Relaxed structures: Fd-3m LaPt2(111) on Pnma Ni2Si(001)

4 cells of LaPt2(111) on 6 of Ni2Si(001), with [1-21] along [100]; the film is strained by +2.8% and +0.6% in the plane and −1.3% along its normal. The learned potential PET-MAD placed the film on the substrate, for up to three pairs of terminations. DFT then relaxed up to 6 Å on each side of the interface, with the rest of the substrate held and the rest of the film rigid, and the same atoms of each slab alone.

The interface (24 La, 96 Ni, 48 Pt and 48 Si atoms), relaxed in r2SCAN+rVV10:
216
Lattice="0 9.8257 0 -11.094 0 0 0 0 40.32" pbc="T T F"
Ni -10.169 1.605 7.175
Ni -6.471 1.605 7.175
Ni -2.773 1.605 7.175
Ni -10.169 6.518 7.175
Ni -6.471 6.518 7.175
Ni -2.773 6.518 7.175
Si -10.169 3.96 7.384
Si -6.471 3.96 7.384
Si -2.773 3.96 7.384
Si -10.169 8.873 7.384
Si -6.471 8.873 7.384
Si -2.773 8.873 7.384
Ni -8.322 0.251 8.113
Ni -4.624 0.251 8.113
Ni -0.926 0.251 8.113
Ni -8.322 5.164 8.113
Ni -4.624 5.164 8.113
Ni -0.926 5.164 8.113
Ni -8.321 2.745 8.477
Ni -4.623 2.745 8.477
Ni -0.925 2.745 8.477
Ni -8.321 7.658 8.477
Ni -4.623 7.658 8.477
Ni -0.925 7.658 8.477
Si -10.168 1.534 9.343
Si -6.47 1.534 9.343
Si -2.772 1.534 9.343
Si -10.168 6.447 9.343
Si -6.47 6.447 9.343
Si -2.772 6.447 9.343
Ni -10.17 4.099 9.683
Ni -6.472 4.099 9.683
Ni -2.774 4.099 9.683
Ni -10.17 9.011 9.683
Ni -6.472 9.011 9.683
Ni -2.774 9.011 9.683
Ni -8.319 0.856 10.515
Ni -4.621 0.856 10.515
Ni -0.923 0.856 10.515
Ni -8.319 5.769 10.515
Ni -4.621 5.769 10.515
Ni -0.923 5.769 10.515
Si -8.319 3.449 10.845
Si -4.621 3.449 10.845
Si -0.923 3.449 10.845
Si -8.319 8.362 10.845
Si -4.621 8.362 10.845
Si -0.923 8.362 10.845
Ni -10.169 2.253 11.568
Ni -6.471 2.253 11.568
Ni -2.773 2.253 11.568
Ni -10.169 7.166 11.568
Ni -6.471 7.166 11.568
Ni -2.773 7.166 11.568
Ni -10.169 4.702 12.13
Ni -6.471 4.702 12.13
Ni -2.773 4.702 12.13
Ni -10.169 9.615 12.13
Ni -6.471 9.615 12.13
Ni -2.773 9.615 12.13
Si -8.32 1.026 12.777
Si -4.622 1.026 12.777
Si -0.924 1.026 12.777
Si -8.32 5.939 12.777
Si -4.622 5.939 12.777
Si -0.924 5.939 12.777
Ni -8.32 3.296 13.157
Ni -4.622 3.296 13.157
Ni -0.924 3.296 13.157
Ni -8.32 8.209 13.157
Ni -4.622 8.209 13.157
Ni -0.924 8.209 13.157
Ni -10.169 1.616 13.994
Ni -6.471 1.616 13.994
Ni -2.773 1.616 13.994
Ni -10.169 6.529 13.994
Ni -6.471 6.529 13.994
Ni -2.773 6.529 13.994
Si -10.169 3.886 14.374
Si -6.471 3.886 14.374
Si -2.773 3.886 14.374
Si -10.169 8.799 14.374
Si -6.471 8.799 14.374
Si -2.773 8.799 14.374
Ni -8.323 0.21 14.997
Ni -4.621 0.221 15.018
Ni -0.925 0.217 15.027
Ni -8.32 5.13 15.027
Ni -4.624 5.134 15.018
Ni -0.922 5.123 14.997
Ni -8.31 2.678 15.647
Ni -4.636 2.677 15.622
Ni -0.918 2.666 15.633
Ni -8.327 7.579 15.633
Ni -4.609 7.59 15.622
Ni -0.934 7.59 15.647
Si -6.455 1.385 16.231
Si -2.79 6.298 16.231
Si -10.19 1.408 16.282
Si -2.779 1.47 16.306
Si -10.149 6.321 16.282
Si -6.466 6.382 16.306
Ni -10.149 4.049 16.644
Ni -2.764 4.048 16.633
Ni -10.19 8.962 16.644
Ni -6.48 8.961 16.633
Ni -6.492 4.123 16.675
Ni -2.753 9.036 16.675
Ni -8.325 0.838 17.442
Ni -0.92 5.751 17.442
Ni -4.585 0.853 17.53
Ni -0.972 0.89 17.542
Ni -8.273 5.803 17.542
Ni -4.659 5.766 17.53
Si -4.613 3.485 17.829
Si -4.631 8.398 17.829
Si -0.942 3.467 17.894
Si -8.303 8.38 17.894
Si -8.302 3.482 18.023
Si -0.942 8.395 18.023
Ni -6.463 2.203 18.358
Ni -2.782 7.116 18.358
Ni -10.163 2.257 18.515
Ni -10.176 7.17 18.515
Ni -2.81 2.205 18.737
Ni -6.434 7.118 18.737
Ni -2.84 4.69 19.02
Ni -10.055 4.788 18.968
Ni -6.404 9.603 19.02
Ni -10.283 9.701 18.968
Ni -6.663 4.688 19.269
Ni -2.582 9.601 19.269
Si -8.373 0.873 19.717
Si -0.871 5.786 19.717
Si -4.611 0.889 19.94
Si -0.89 1.25 19.91
Si -4.633 5.801 19.94
Si -8.355 6.163 19.909
Ni -4.891 3.215 20.026
Ni -4.353 8.127 20.026
Ni -0.801 3.506 20.141
Ni -8.443 8.418 20.141
Ni -7.119 2.446 20.602
Ni -2.125 7.359 20.602
La -9.298 3.546 21.382
La -11.04 8.459 21.383
La -3.06 3.427 21.84
La -6.183 8.34 21.84
Pt -5.445 1.573 22.183
Pt -0.523 1.777 22.206
Pt -3.798 6.485 22.182
Pt -8.72 6.69 22.206
La -6.29 4.759 22.507
La -2.954 9.672 22.507
La -8.649 0.438 22.802
La -0.594 5.352 22.802
Pt -0.41 0.173 24.404
Pt -10.144 2.651 24.398
Pt -7.373 2.653 24.394
Pt -8.831 5.086 24.404
Pt -10.191 7.564 24.398
Pt -1.869 7.566 24.395
Pt -5.978 0.195 24.486
Pt -4.599 2.639 24.534
Pt -1.799 2.656 24.52
Pt -3.263 5.108 24.486
Pt -7.442 7.569 24.519
Pt -4.642 7.552 24.535
La -3.225 0.197 26.028
La -6.015 5.11 26.028
La -8.788 0.199 26.124
La -0.452 5.111 26.124
Pt -8.783 3.494 26.642
Pt -0.459 8.407 26.642
Pt -3.217 3.506 26.69
Pt -6.026 8.419 26.69
La -6.007 1.87 27.163
La -0.46 1.87 27.163
La -8.78 6.783 27.163
La -3.233 6.783 27.163
Pt -8.781 1.856 28.847
Pt -3.234 1.856 28.847
Pt -7.396 4.312 28.847
Pt -1.848 4.312 28.847
Pt -6.008 6.769 28.847
Pt -0.461 6.769 28.847
Pt -10.169 9.225 28.847
Pt -4.622 9.225 28.847
Pt -10.162 4.316 28.85
Pt -4.615 4.316 28.85
Pt -7.389 9.229 28.85
Pt -1.842 9.229 28.85
La -6.012 1.876 30.541
La -0.465 1.876 30.541
La -8.785 6.789 30.541
La -3.238 6.789 30.541
Pt -8.783 0.237 31.009
Pt -3.236 0.237 31.009
Pt -6.009 5.15 31.009
Pt -0.462 5.15 31.009
La -8.785 3.539 32.203
La -3.238 3.539 32.203
La -6.011 8.451 32.203
La -0.465 8.451 32.203
Pt -10.194 1.097 33.139
Pt -7.37 1.095 33.142
Pt -4.646 1.097 33.139
Pt -1.823 1.095 33.142
Pt -6.011 3.486 33.144
Pt -0.464 3.486 33.144
Pt -10.144 6.008 33.142
Pt -7.42 6.01 33.139
Pt -4.597 6.008 33.142
Pt -1.873 6.01 33.139
Pt -8.784 8.399 33.144
Pt -3.237 8.399 33.144

The strained slab of Fd-3m LaPt2(111) alone (24 La and 48 Pt atoms), relaxed in r2SCAN+rVV10:
72
Lattice="0 9.8257 0 -11.094 0 0 0 0 25.6" pbc="T T F"
La -8.821 3.317 7.072
La -3.556 3.665 7.145
La -0.433 8.156 7.058
La -5.672 8.62 7.153
Pt -6.021 1.844 7.613
Pt -0.25 1.879 7.598
Pt -9.015 6.735 7.596
Pt -3.211 6.755 7.611
La -8.77 0.105 8.223
La -0.505 5.009 8.249
La -2.879 0.427 8.268
La -6.321 5.355 8.272
Pt -7.405 2.723 9.817
Pt -4.625 2.723 9.819
Pt -1.848 2.751 9.803
Pt -4.614 7.639 9.818
Pt -1.837 7.633 9.825
Pt -7.395 7.673 9.773
Pt -0.393 0.23 9.86
Pt -5.982 0.269 9.872
Pt -10.161 2.701 9.911
Pt -8.835 5.146 9.874
Pt -3.263 5.177 9.871
Pt -10.171 7.61 9.91
La -3.258 0.233 11.559
La -8.764 0.26 11.58
La -5.987 5.145 11.562
La -0.47 5.174 11.591
Pt -8.761 3.53 12.088
Pt -3.223 3.519 12.075
Pt -6.025 8.426 12.07
Pt -0.479 8.448 12.086
La -6.006 1.919 12.591
La -0.459 1.919 12.591
La -8.779 6.831 12.591
La -3.232 6.831 12.591
Pt -8.78 1.905 14.275
Pt -3.233 1.905 14.275
Pt -10.161 4.365 14.279
Pt -7.395 4.361 14.275
Pt -4.614 4.365 14.279
Pt -1.848 4.361 14.275
Pt -6.007 6.818 14.275
Pt -0.46 6.818 14.275
Pt -10.168 9.274 14.275
Pt -7.388 9.277 14.279
Pt -4.621 9.274 14.275
Pt -1.841 9.277 14.279
La -6.011 1.924 15.969
La -0.464 1.924 15.969
La -8.785 6.837 15.969
La -3.238 6.837 15.969
Pt -8.782 0.285 16.437
Pt -3.235 0.285 16.437
Pt -6.008 5.198 16.437
Pt -0.461 5.198 16.437
La -8.784 3.587 17.631
La -3.237 3.587 17.631
La -6.011 8.5 17.631
La -0.464 8.5 17.631
Pt -10.193 1.145 18.567
Pt -7.37 1.144 18.57
Pt -4.646 1.145 18.567
Pt -1.823 1.144 18.57
Pt -6.01 3.535 18.572
Pt -0.463 3.535 18.572
Pt -10.143 6.056 18.57
Pt -7.419 6.058 18.567
Pt -4.596 6.056 18.57
Pt -1.872 6.058 18.567
Pt -8.783 8.448 18.572
Pt -3.236 8.448 18.572

The interface (24 La, 96 Ni, 48 Pt and 48 Si atoms), relaxed in r2SCAN+rVV10:
216
Lattice="0 9.8257 0 -11.094 0 0 0 0 40.32" pbc="T T F"
Ni -10.171 4.707 7.15
Ni -6.473 4.707 7.15
Ni -2.775 4.707 7.15
Ni -10.171 9.62 7.15
Ni -6.473 9.62 7.15
Ni -2.775 9.62 7.15
Si -8.322 0.964 7.634
Si -4.623 0.964 7.634
Si -0.926 0.964 7.634
Si -8.322 5.877 7.634
Si -4.623 5.877 7.634
Si -0.926 5.877 7.634
Ni -8.323 3.278 8.012
Ni -4.625 3.278 8.012
Ni -0.927 3.278 8.012
Ni -8.323 8.191 8.012
Ni -4.625 8.191 8.012
Ni -0.927 8.191 8.012
Ni -10.171 1.688 8.807
Ni -6.473 1.688 8.807
Ni -2.775 1.688 8.807
Ni -10.171 6.601 8.807
Ni -6.473 6.601 8.807
Ni -2.775 6.601 8.807
Si -10.17 3.917 9.233
Si -6.472 3.917 9.233
Si -2.774 3.917 9.233
Si -10.17 8.83 9.233
Si -6.472 8.83 9.233
Si -2.774 8.83 9.233
Ni -8.323 0.258 9.921
Ni -4.625 0.258 9.921
Ni -0.927 0.258 9.921
Ni -8.323 5.171 9.921
Ni -4.625 5.171 9.921
Ni -0.927 5.171 9.921
Ni -8.322 2.707 10.474
Ni -4.624 2.707 10.474
Ni -0.926 2.707 10.474
Ni -8.322 7.62 10.474
Ni -4.624 7.62 10.474
Ni -0.926 7.62 10.474
Si -10.17 1.476 11.112
Si -6.472 1.476 11.112
Si -2.774 1.476 11.112
Si -10.17 6.389 11.112
Si -6.472 6.389 11.112
Si -2.774 6.389 11.112
Ni -10.171 4.104 11.506
Ni -6.473 4.104 11.506
Ni -2.775 4.104 11.506
Ni -10.171 9.017 11.506
Ni -6.473 9.017 11.506
Ni -2.775 9.017 11.506
Ni -8.32 0.84 12.339
Ni -4.622 0.84 12.339
Ni -0.924 0.84 12.339
Ni -8.32 5.753 12.339
Ni -4.622 5.753 12.339
Ni -0.924 5.753 12.339
Si -8.32 3.483 12.719
Si -4.622 3.483 12.719
Si -0.924 3.483 12.719
Si -8.32 8.396 12.719
Si -4.622 8.396 12.719
Si -0.924 8.396 12.719
Ni -10.169 2.246 13.366
Ni -6.471 2.246 13.366
Ni -2.773 2.246 13.366
Ni -10.169 7.159 13.366
Ni -6.471 7.159 13.366
Ni -2.773 7.159 13.366
Ni -10.169 4.702 13.973
Ni -6.471 4.702 13.973
Ni -2.773 4.702 13.973
Ni -10.169 9.615 13.973
Ni -6.471 9.615 13.973
Ni -2.773 9.615 13.973
Si -8.32 1.026 14.62
Si -4.622 1.026 14.62
Si -0.924 1.026 14.62
Si -8.32 5.939 14.62
Si -4.622 5.939 14.62
Si -0.924 5.939 14.62
Ni -8.33 3.299 14.968
Ni -4.599 3.294 15.019
Ni -0.94 3.304 15.018
Ni -8.344 8.207 15.019
Ni -4.613 8.212 14.968
Ni -0.91 8.217 15.018
Ni -10.183 1.618 15.836
Ni -6.47 1.633 15.822
Ni -2.763 1.629 15.85
Ni -6.473 6.546 15.822
Ni -2.76 6.531 15.836
Ni -10.18 6.542 15.85
Si -10.183 3.882 16.236
Si -6.46 3.877 16.2
Si -6.484 8.79 16.201
Si -2.76 8.794 16.236
Si -2.774 3.88 16.311
Si -10.17 8.792 16.311
Ni -8.324 0.212 16.839
Ni -4.622 0.214 16.788
Ni -8.321 5.127 16.787
Ni -4.619 5.125 16.839
Ni -0.922 0.224 16.89
Ni -0.927 5.136 16.891
Ni -8.34 2.669 17.367
Ni -4.605 7.582 17.368
Ni -0.956 2.689 17.529
Ni -0.895 7.601 17.529
Ni -4.564 2.688 17.6
Ni -8.381 7.601 17.601
Si -10.199 1.4 18.105
Si -6.452 1.44 18.073
Si -2.754 1.353 18.106
Si -10.191 6.266 18.107
Si -2.746 6.312 18.105
Si -6.492 6.353 18.073
Ni -10.232 4.041 18.538
Ni -6.45 4.114 18.458
Ni -6.495 9.028 18.459
Ni -2.713 8.954 18.538
Ni -2.73 4.134 18.652
Ni -10.215 9.047 18.651
Ni -4.618 0.652 19.224
Ni -8.327 5.565 19.224
Ni -8.275 0.894 19.317
Ni -4.67 5.806 19.317
Ni -0.978 0.791 19.43
Ni -0.872 5.704 19.431
Si -8.294 3.278 19.555
Si -4.651 8.191 19.556
Si -4.697 3.695 19.925
Si -8.249 8.609 19.926
Si -0.923 3.257 19.965
Si -0.929 8.169 19.965
Ni -3.031 2.211 20.217
Ni -6.387 2.267 20.221
Ni -9.915 7.124 20.218
Ni -6.559 7.18 20.221
Ni -10.085 2.179 20.251
Ni -2.86 7.09 20.251
La -5.398 0.166 21.789
La -7.553 5.079 21.79
La -2.505 4.907 21.874
La -10.445 9.82 21.874
Pt -5.019 3.239 22.264
Pt -10.899 3.382 22.262
Pt -7.933 8.151 22.264
Pt -2.053 8.297 22.261
La -2.239 1.587 22.716
La -8.027 1.917 22.73
La -10.713 6.501 22.718
La -4.925 6.829 22.731
Pt -9.259 4.168 24.432
Pt -3.693 9.081 24.432
Pt -10.636 1.726 24.546
Pt -5.088 1.689 24.53
Pt -6.48 4.132 24.469
Pt -3.728 4.165 24.519
Pt -7.864 6.601 24.531
Pt -2.316 6.639 24.546
Pt -6.473 9.045 24.468
Pt -9.225 9.077 24.52
Pt -0.938 4.177 24.581
Pt -0.921 9.09 24.581
La -7.847 1.674 26.134
La -2.329 1.673 26.146
La -10.623 6.586 26.147
La -5.105 6.587 26.135
Pt -5.086 0.024 26.711
Pt -10.611 0.054 26.742
Pt -7.869 4.937 26.711
Pt -2.343 4.967 26.742
La -10.636 3.349 27.225
La -5.089 3.349 27.225
La -7.863 8.262 27.225
La -2.316 8.262 27.225
Pt -9.251 0.879 28.91
Pt -6.471 0.882 28.913
Pt -3.704 0.879 28.91
Pt -0.924 0.882 28.913
Pt -7.863 3.336 28.91
Pt -2.317 3.336 28.91
Pt -9.245 5.795 28.913
Pt -6.478 5.792 28.91
Pt -3.698 5.795 28.913
Pt -0.931 5.792 28.91
Pt -10.637 8.248 28.91
Pt -5.09 8.248 28.91
La -10.641 3.355 30.603
La -5.094 3.355 30.603
La -7.868 8.268 30.603
La -2.321 8.268 30.603
Pt -7.865 1.716 31.071
Pt -2.318 1.716 31.071
Pt -10.639 6.629 31.071
Pt -5.092 6.629 31.071
La -10.641 0.105 32.266
La -5.094 0.105 32.266
La -7.867 5.018 32.266
La -2.321 5.018 32.266
Pt -7.866 0.053 33.207
Pt -2.32 0.053 33.207
Pt -9.276 2.576 33.202
Pt -6.453 2.574 33.205
Pt -3.729 2.576 33.202
Pt -0.906 2.574 33.205
Pt -10.64 4.966 33.207
Pt -5.093 4.966 33.207
Pt -9.226 7.487 33.205
Pt -6.503 7.489 33.202
Pt -3.679 7.487 33.205
Pt -0.955 7.489 33.202

The interface (24 La, 96 Ni, 48 Pt and 48 Si atoms), relaxed in r2SCAN+rVV10:
216
Lattice="0 9.8257 0 -11.094 0 0 0 0 40.32" pbc="T T F"
Ni -10.171 4.707 6.761
Ni -6.473 4.707 6.761
Ni -2.775 4.707 6.761
Ni -10.171 9.62 6.761
Ni -6.473 9.62 6.761
Ni -2.775 9.62 6.761
Si -8.322 0.964 7.245
Si -4.623 0.964 7.245
Si -0.926 0.964 7.245
Si -8.322 5.877 7.245
Si -4.623 5.877 7.245
Si -0.926 5.877 7.245
Ni -8.323 3.278 7.624
Ni -4.625 3.278 7.624
Ni -0.927 3.278 7.624
Ni -8.323 8.191 7.624
Ni -4.625 8.191 7.624
Ni -0.927 8.191 7.624
Ni -10.171 1.688 8.418
Ni -6.473 1.688 8.418
Ni -2.775 1.688 8.418
Ni -10.171 6.601 8.418
Ni -6.473 6.601 8.418
Ni -2.775 6.601 8.418
Si -10.17 3.917 8.844
Si -6.472 3.917 8.844
Si -2.774 3.917 8.844
Si -10.17 8.83 8.844
Si -6.472 8.83 8.844
Si -2.774 8.83 8.844
Ni -8.323 0.258 9.533
Ni -4.625 0.258 9.533
Ni -0.927 0.258 9.533
Ni -8.323 5.171 9.533
Ni -4.625 5.171 9.533
Ni -0.927 5.171 9.533
Ni -8.322 2.707 10.085
Ni -4.624 2.707 10.085
Ni -0.926 2.707 10.085
Ni -8.322 7.62 10.085
Ni -4.624 7.62 10.085
Ni -0.926 7.62 10.085
Si -10.17 1.476 10.724
Si -6.472 1.476 10.724
Si -2.774 1.476 10.724
Si -10.17 6.389 10.724
Si -6.472 6.389 10.724
Si -2.774 6.389 10.724
Ni -10.171 4.104 11.117
Ni -6.473 4.104 11.117
Ni -2.775 4.104 11.117
Ni -10.171 9.017 11.117
Ni -6.473 9.017 11.117
Ni -2.775 9.017 11.117
Ni -8.32 0.84 11.95
Ni -4.622 0.84 11.95
Ni -0.924 0.84 11.95
Ni -8.32 5.753 11.95
Ni -4.622 5.753 11.95
Ni -0.924 5.753 11.95
Si -8.32 3.483 12.33
Si -4.622 3.483 12.33
Si -0.924 3.483 12.33
Si -8.32 8.396 12.33
Si -4.622 8.396 12.33
Si -0.924 8.396 12.33
Ni -10.169 2.246 12.977
Ni -6.471 2.246 12.977
Ni -2.773 2.246 12.977
Ni -10.169 7.159 12.977
Ni -6.471 7.159 12.977
Ni -2.773 7.159 12.977
Ni -10.169 4.702 13.585
Ni -6.471 4.702 13.585
Ni -2.773 4.702 13.585
Ni -10.169 9.615 13.585
Ni -6.471 9.615 13.585
Ni -2.773 9.615 13.585
Si -8.32 1.026 14.231
Si -4.622 1.026 14.231
Si -0.924 1.026 14.231
Si -8.32 5.939 14.231
Si -4.622 5.939 14.231
Si -0.924 5.939 14.231
Ni -8.327 3.299 14.601
Ni -4.627 3.295 14.62
Ni -0.914 3.3 14.632
Ni -8.33 8.212 14.634
Ni -4.619 8.207 14.617
Ni -0.917 8.21 14.605
Ni -10.167 1.638 15.44
Ni -2.771 1.634 15.408
Ni -10.172 6.55 15.441
Ni -6.472 6.548 15.412
Ni -6.475 1.624 15.45
Ni -2.77 6.531 15.455
Si -10.195 3.863 15.908
Si -6.463 3.865 15.878
Si -2.754 3.871 15.873
Si -10.14 8.773 15.916
Si -6.494 8.782 15.876
Si -2.777 8.774 15.879
Ni -4.637 0.211 16.42
Ni -0.895 0.215 16.402
Ni -8.343 5.13 16.402
Ni -4.613 5.124 16.429
Ni -8.332 0.235 16.468
Ni -0.91 5.145 16.467
Ni -8.355 2.712 17.056
Ni -4.476 2.667 17.145
Ni -4.753 7.585 17.131
Ni -0.872 7.621 17.067
Ni -1.021 2.672 17.208
Ni -8.247 7.588 17.217
Si -2.762 1.103 17.558
Si -6.487 6.042 17.571
Si -10.233 1.407 17.695
Si -6.426 1.557 17.732
Si -10.105 6.275 17.688
Si -2.803 6.481 17.743
Ni -2.762 4.312 18.113
Ni -6.486 9.206 18.119
Ni -6.41 3.894 18.233
Ni -10.232 4.045 18.231
Ni -2.817 8.794 18.243
Ni -10.106 9.008 18.231
Ni -0.969 0.587 18.892
Ni -4.577 0.72 18.933
Ni -8.352 0.928 18.898
Ni -8.281 5.484 18.889
Ni -4.664 5.673 18.938
Ni -0.877 5.821 18.909
Ni -2.682 2.264 19.388
Si -8.303 3.202 19.353
Ni -6.608 7.172 19.429
Si -0.929 8.117 19.367
Si -4.6 3.377 19.487
Si -4.635 8.239 19.471
Si -1.008 3.663 19.576
Si -8.233 8.629 19.606
Ni -10.477 2.135 19.833
Ni -9.838 7.087 19.786
Ni -6.35 2.035 20.006
Ni -2.85 6.948 20.033
Pt -3.014 4.444 20.946
Pt -6.143 9.354 20.956
Pt -0.117 9.38 21.133
Pt -8.912 4.477 21.182
La -3.053 0.804 21.444
La -6.05 5.756 21.488
La -0.373 6.039 21.737
La -8.71 1.181 21.766
Pt -5.92 1.147 23.184
Pt -4.54 3.574 23.202
Pt -3.169 6.06 23.182
Pt -4.553 8.486 23.192
Pt -0.384 1.15 23.333
Pt -7.345 3.583 23.321
Pt -1.784 3.566 23.274
Pt -7.312 8.484 23.293
Pt -1.74 8.489 23.284
Pt -10.12 3.6 23.407
Pt -8.704 6.065 23.38
Pt -10.062 8.507 23.392
La -3.18 1.128 24.837
La -5.902 6.045 24.862
La -8.69 1.133 25.011
La -0.402 6.049 24.996
Pt -5.891 2.732 25.444
Pt -3.187 7.652 25.436
Pt -0.451 2.761 25.505
Pt -8.651 7.696 25.516
La -3.18 4.369 25.913
La -5.899 9.289 25.913
La -8.683 4.401 26.004
La -0.41 9.313 25.981
Pt -10.092 1.933 27.681
Pt -7.312 1.93 27.685
Pt -4.545 1.933 27.681
Pt -1.765 1.93 27.685
Pt -5.931 4.389 27.681
Pt -0.384 4.389 27.681
Pt -10.085 6.843 27.685
Pt -7.319 6.846 27.681
Pt -4.538 6.843 27.685
Pt -1.772 6.846 27.681
Pt -8.704 9.302 27.681
Pt -3.157 9.302 27.681
La -8.707 4.385 29.365
La -3.16 4.385 29.365
La -5.933 9.297 29.365
La -0.386 9.297 29.365
Pt -8.705 1.094 29.9
Pt -3.158 1.094 29.9
Pt -5.931 6.007 29.9
Pt -0.384 6.007 29.9
La -5.931 2.72 30.335
La -0.384 2.72 30.335
La -8.704 7.633 30.335
La -3.157 7.633 30.335
Pt -10.087 0.229 32.114
Pt -4.54 0.229 32.114
Pt -7.284 0.268 32.107
Pt -1.738 0.268 32.107
Pt -8.72 2.741 32.106
Pt -3.174 2.741 32.106
Pt -7.314 5.142 32.114
Pt -1.767 5.142 32.114
Pt -10.058 5.181 32.107
Pt -4.511 5.181 32.107
Pt -5.947 7.654 32.106
Pt -0.4 7.654 32.106
La -5.949 2.749 33.574
La -0.402 2.749 33.574
La -8.722 7.662 33.574
La -3.175 7.662 33.574

The strained slab of Fd-3m LaPt2(111) alone (24 La and 48 Pt atoms), relaxed in r2SCAN+rVV10:
72
Lattice="0 9.8257 0 -11.094 0 0 0 0 25.92" pbc="T T F"
La -7.272 2.013 6.615
La -8.788 8.046 6.633
Pt -7.834 5.055 6.735
La -10.838 4.366 6.777
Pt -6.015 9.143 6.887
La -5.322 6.211 7.072
Pt -9.68 1.035 7.26
Pt -0.385 6.891 7.353
La -3.161 0.991 7.978
Pt -1.74 3.535 8.937
Pt -4.529 3.594 8.901
Pt -3.093 5.914 8.961
Pt -4.534 8.293 9.048
Pt -5.882 1.091 9.062
Pt -0.496 1.092 9.121
Pt -7.241 3.681 9.056
Pt -1.819 8.461 9.058
Pt -9.955 3.455 9.173
Pt -8.65 5.994 9.151
Pt -7.234 8.387 9.206
Pt -10.142 8.55 9.214
La -8.665 0.984 10.348
La -0.37 6.018 10.34
La -5.885 5.997 10.698
Pt -5.961 2.738 11.219
Pt -3.16 7.467 11.235
Pt -0.376 2.743 11.254
Pt -8.695 7.612 11.313
La -3.135 3.834 11.545
La -0.744 9.441 11.676
La -5.537 9.47 11.671
La -8.735 4.321 11.828
Pt -10.087 1.872 13.452
Pt -7.306 1.869 13.455
Pt -4.54 1.872 13.452
Pt -1.76 1.869 13.455
Pt -5.925 4.328 13.452
Pt -0.378 4.328 13.452
Pt -10.08 6.781 13.455
Pt -7.313 6.785 13.452
Pt -4.533 6.781 13.455
Pt -1.766 6.785 13.452
Pt -8.699 9.241 13.452
Pt -3.152 9.241 13.452
La -8.701 4.323 15.136
La -3.154 4.323 15.136
La -5.928 9.236 15.136
La -0.381 9.236 15.136
Pt -8.699 1.032 15.671
Pt -3.152 1.032 15.671
Pt -5.926 5.945 15.671
Pt -0.379 5.945 15.671
La -5.925 2.659 16.106
La -0.378 2.659 16.106
La -8.699 7.572 16.106
La -3.152 7.572 16.106
Pt -10.082 0.168 17.885
Pt -7.279 0.207 17.877
Pt -4.535 0.168 17.885
Pt -1.732 0.207 17.877
Pt -8.715 2.679 17.876
Pt -3.168 2.679 17.876
Pt -10.053 5.12 17.877
Pt -7.309 5.08 17.885
Pt -4.506 5.12 17.877
Pt -1.761 5.08 17.885
Pt -5.942 7.592 17.876
Pt -0.395 7.592 17.876
La -5.944 2.687 19.345
La -0.397 2.687 19.345
La -8.717 7.6 19.345
La -3.17 7.6 19.345
